Relaxed surfaces of Pd2RhTe2Sb (Pnma)

Miller indices refer to the conventional cell with roughly a = 5.7 Å, b = 4.1 Å, c = 21.8 Å. A slab's termination, or an adsorbate's site, needn't be the most stable one. Unless it was free, the lattice is the bulk crystal's, which may come from another functional.

A (001) slab (8 Pd, 4 Rh, 4 Sb and 8 Te atoms), relaxed in r2SCAN with the first 14 atoms held:
24
Lattice="4.055 0 0 0 5.7062 0 0 0 34.8121" pbc="T T F"
Pd 1.014 2.758 11.808
Pd 1.014 5.628 12.238
Sb 3.041 4.079 13.077
Sb 1.014 1.627 14.305
Pd 3.041 0.078 15.144
Pd 3.041 2.948 15.574
Te 1.014 4.618 16.752
Te 3.041 1.862 18.061
Rh 1.014 0.382 18.989
Rh 1.014 3.235 19.284
Te 3.041 4.715 20.212
Te 1.014 1.765 21.521
Pd 3.041 0.095 22.698
Pd 3.041 2.931 23.128
Te 1.014 1.015 7.232
Rh 3.041 2.439 8.392
Rh 3.041 5.394 8.48
Te 1.014 3.899 9.299
Te 3.041 1.117 10.687
Sb 1.014 4.468 23.939
Sb 3.041 1.343 25.278
Pd 1.014 2.86 26.112
Pd 1.014 5.683 26.354
Te 3.041 4.183 27.479

A (001) slab (16 Pd, 8 Rh, 8 Sb and 16 Te atoms), relaxed in r2SCAN with the first 30 atoms held:
48
Lattice="7.0002 0 0 2.3024 6.6107 0 0 0 36.121" pbc="T T F"
Te 7.3 1.457 11.939
Te 4.951 4.762 11.939
Pd 2.836 0.771 13.117
Pd 7.487 4.077 13.117
Pd 5.175 2.434 13.547
Pd 2.826 5.739 13.547
Sb 2.738 3.189 14.386
Sb 7.389 6.495 14.386
Sb 1.913 0.116 15.614
Sb 6.565 3.421 15.614
Pd 6.477 0.872 16.453
Pd 4.128 4.177 16.453
Pd 1.816 2.534 16.883
Pd 6.467 5.839 16.883
Te 4.351 1.849 18.061
Te 2.003 5.154 18.061
Te 0.93 1.905 19.369
Te 5.582 5.21 19.369
Rh 5.55 2.7 20.298
Rh 3.201 6.006 20.298
Rh 3.224 1.048 20.593
Rh 7.876 4.353 20.593
Te 5.605 0.252 21.521
Te 3.256 3.558 21.521
Te 2.026 0.196 22.83
Te 6.677 3.501 22.83
Pd 6.49 0.881 24.007
Pd 4.141 4.187 24.007
Pd 1.802 2.524 24.437
Pd 6.454 5.83 24.437
Te 7.279 6.416 7.421
Te 6.008 3.04 8.407
Te 3.672 6.326 8.407
Rh 1.322 2.183 9.619
Rh 6.046 5.54 9.554
Rh 6.07 0.583 9.693
Rh 3.799 3.943 9.74
Te 3.674 1.459 10.603
Te 8.412 4.642 10.603
Sb 4.236 1.806 25.237
Sb 1.925 5.059 25.237
Sb 7.325 1.474 26.559
Sb 5.879 5.421 27.022
Pd 2.807 1.307 27.429
Pd 5.243 2.885 27.441
Pd 7.983 3.874 27.429
Pd 3.274 5.655 27.441
Te 3.139 3.474 28.941

A (013) slab (24 Pd, 12 Rh, 12 Sb and 24 Te atoms), relaxed in r2SCAN:
72
Lattice="5.7062 0 0 0 24.9479 0 0 0 23.9115" pbc="T T F"
Te 4.444 5.528 7.287
Te 4.184 9.037 7.276
Te 4.115 18.002 7.287
Te 4.375 21.511 7.276
Sb 4.129 1.059 7.446
Sb 4.43 13.533 7.446
Pd 3.229 11.262 8.421
Pd 5.33 23.736 8.421
Pd 5.355 3.287 8.463
Pd 3.204 15.761 8.463
Rh 2.866 7.18 8.605
Rh 5.693 19.654 8.605
Rh 5.705 7.404 8.654
Rh 2.854 19.878 8.654
Pd 2.573 2.768 8.768
Pd 0.256 11.793 8.757
Pd 0.28 15.242 8.768
Pd 2.597 24.267 8.757
Sb 0.761 1.03 9.445
Te 1.53 9.391 9.428
Sb 2.093 13.504 9.445
Te 1.323 21.865 9.428
Te 1.385 5.214 9.574
Te 1.468 17.688 9.574
Te 4.237 7.273 10.839
Te 4.322 19.746 10.839
Te 4.136 3.271 10.912
Sb 4.418 11.406 10.92
Te 4.423 15.745 10.912
Sb 4.141 23.88 10.92
Pd 2.612 1.1 11.563
Pd 0.241 13.574 11.563
Rh 5.676 5.223 11.877
Pd 2.643 9.503 11.902
Rh 2.884 17.697 11.877
Pd 0.21 21.977 11.902
Pd 5.496 0.994 12.009
Rh 2.822 5.274 12.035
Pd 3.063 13.468 12.009
Rh 0.031 17.748 12.035
Pd 5.465 9.396 12.348
Pd 3.094 21.87 12.348
Te 1.283 7.226 12.999
Sb 1.288 11.565 12.991
Te 1.57 19.699 12.999
Sb 1.565 24.039 12.991
Te 1.384 3.224 13.073
Te 1.469 15.698 13.073
Te 4.238 5.283 14.337
Te 4.321 17.757 14.337
Te 4.383 1.106 14.484
Sb 3.614 9.467 14.466
Te 4.176 13.58 14.484
Sb 4.946 21.941 14.466
Pd 5.426 7.729 15.144
Pd 3.133 20.203 15.144
Pd 5.45 11.177 15.154
Pd 3.109 23.651 15.154
Rh 2.852 3.093 15.258
Rh 0.013 3.316 15.306
Rh 0.001 15.567 15.258
Rh 2.84 15.79 15.306
Pd 2.502 7.21 15.449
Pd 0.351 19.684 15.449
Pd 2.477 11.708 15.491
Pd 0.376 24.182 15.491
Sb 1.276 9.438 16.466
Sb 1.577 21.912 16.466
Te 1.331 1.459 16.635
Te 1.591 4.968 16.625
Te 1.522 13.933 16.635
Te 1.262 17.442 16.625

A (012) slab (24 Pd, 12 Rh, 12 Sb and 24 Te atoms), relaxed in r2SCAN:
72
Lattice="5.7062 0 0 0 23.2418 0 0 0 26.8895" pbc="T T F"
Te 4.285 19.467 7.41
Te 4.285 15.692 7.934
Pd 2.879 21.628 8.399
Pd 5.69 21.629 8.401
Sb 4.282 11.527 8.719
Sb 1.431 0.609 8.848
Rh 2.899 17.751 8.994
Rh 5.667 17.752 8.996
Te 4.278 7.281 9.19
Pd 2.87 13.701 9.465
Pd 5.687 13.709 9.462
Te 4.281 3.521 9.642
Te 1.431 19.81 9.647
Pd 2.888 9.64 10.099
Pd 5.669 9.632 10.099
Te 1.43 15.96 10.274
Sb 4.284 22.405 10.485
Rh 2.888 5.552 10.724
Rh 5.673 5.554 10.725
Sb 1.42 11.81 10.683
Pd 0.011 1.355 11.074
Pd 2.854 1.355 11.068
Te 4.281 18.14 11.176
Te 1.431 7.675 11.344
Te 4.278 14.225 11.793
Te 1.426 3.72 11.966
Pd 2.868 20.506 11.987
Pd 5.691 20.515 11.997
Sb 4.28 10.057 12.394
Rh 0.001 16.353 12.604
Rh 2.854 16.354 12.608
Sb 1.434 22.763 12.59
Te 4.28 5.869 12.908
Pd 0.014 12.231 13.143
Pd 2.831 12.228 13.132
Te 1.424 18.534 13.427
Te 4.282 1.878 13.463
Pd 5.692 8.181 13.747
Pd 2.875 8.184 13.758
Te 1.426 14.543 13.981
Rh 2.852 4.058 14.281
Rh 5.705 4.059 14.285
Sb 4.272 20.891 14.3
Sb 1.426 10.355 14.495
Te 4.281 16.692 14.923
Pd 0.015 23.139 14.893
Pd 2.838 23.148 14.902
Te 1.428 6.187 15.097
Te 4.275 12.737 15.545
Te 1.425 2.272 15.713
Pd 2.852 19.057 15.821
Pd 5.696 19.057 15.815
Sb 4.286 8.602 16.207
Rh 0.033 14.858 16.164
Rh 2.818 14.86 16.165
Sb 1.422 21.249 16.404
Te 4.276 4.452 16.616
Pd 0.037 10.78 16.79
Pd 2.818 10.772 16.79
Te 4.275 0.602 17.242
Te 1.425 16.891 17.247
Pd 0.02 6.703 17.427
Pd 2.836 6.711 17.425
Te 1.428 13.131 17.699
Rh 0.04 2.66 17.893
Rh 2.807 2.661 17.895
Sb 4.275 19.803 18.042
Sb 1.424 8.885 18.171
Pd 0.016 22.025 18.489
Pd 2.827 22.025 18.49
Te 1.421 4.72 18.955
Te 1.421 0.945 19.479

A (011) slab (24 Pd, 12 Rh, 12 Sb and 24 Te atoms), relaxed in r2SCAN:
72
Lattice="5.7062 0 0 0 22.1553 0 0 0 25.9056" pbc="T T F"
Te 4.289 7.759 7.343
Te 4.27 18.837 7.343
Pd 2.88 10.047 7.992
Pd 5.688 10.053 7.999
Pd 2.872 21.13 7.999
Pd 5.679 21.124 7.992
Sb 1.416 1.232 8.1
Sb 1.437 12.31 8.1
Te 4.279 4.119 8.417
Te 4.281 15.196 8.417
Rh 2.904 6.319 9.181
Rh 5.669 6.311 9.183
Rh 2.89 17.389 9.183
Rh 5.655 17.397 9.181
Te 1.428 8.449 9.506
Te 1.425 19.527 9.506
Sb 4.283 0.065 9.937
Sb 4.276 11.142 9.937
Pd 0.005 2.316 10.193
Pd 2.845 2.308 10.182
Pd 0.008 13.386 10.182
Pd 2.848 13.393 10.193
Te 1.436 4.766 10.74
Te 1.417 15.843 10.74
Te 4.288 7.061 11.263
Te 4.271 18.138 11.263
Pd 2.868 9.53 11.722
Pd 5.692 9.527 11.719
Pd 2.868 20.604 11.719
Pd 5.691 20.608 11.722
Sb 1.429 0.768 11.979
Sb 1.424 11.846 11.979
Te 4.287 3.264 12.47
Te 4.272 14.342 12.47
Rh 0.008 5.539 12.951
Rh 2.861 5.539 12.954
Rh 2.845 16.617 12.951
Rh 5.698 16.616 12.954
Te 1.434 7.814 13.435
Te 1.419 18.891 13.435
Sb 4.282 10.31 13.926
Sb 4.277 21.387 13.926
Pd 0.015 1.547 14.184
Pd 2.839 1.551 14.186
Pd 0.015 12.629 14.186
Pd 2.838 12.625 14.184
Te 1.435 4.017 14.642
Te 1.418 15.094 14.642
Te 4.289 6.312 15.165
Te 4.27 17.389 15.165
Pd 2.859 8.762 15.712
Pd 5.698 8.77 15.724
Pd 2.861 19.847 15.724
Pd 5.701 19.84 15.712
Sb 1.43 11.013 15.969
Sb 1.423 22.091 15.969
Te 4.282 2.628 16.399
Te 4.278 13.706 16.399
Rh 0.051 4.758 16.725
Rh 2.816 4.766 16.723
Rh 0.037 15.844 16.723
Rh 2.802 15.836 16.725
Te 1.426 6.959 17.488
Te 1.428 18.036 17.488
Sb 4.269 9.846 17.806
Sb 4.29 20.923 17.806
Pd 0.027 1.031 17.914
Pd 2.835 1.025 17.907
Pd 0.019 12.103 17.907
Pd 2.826 12.109 17.914
Te 1.436 3.318 18.563
Te 1.417 14.396 18.563
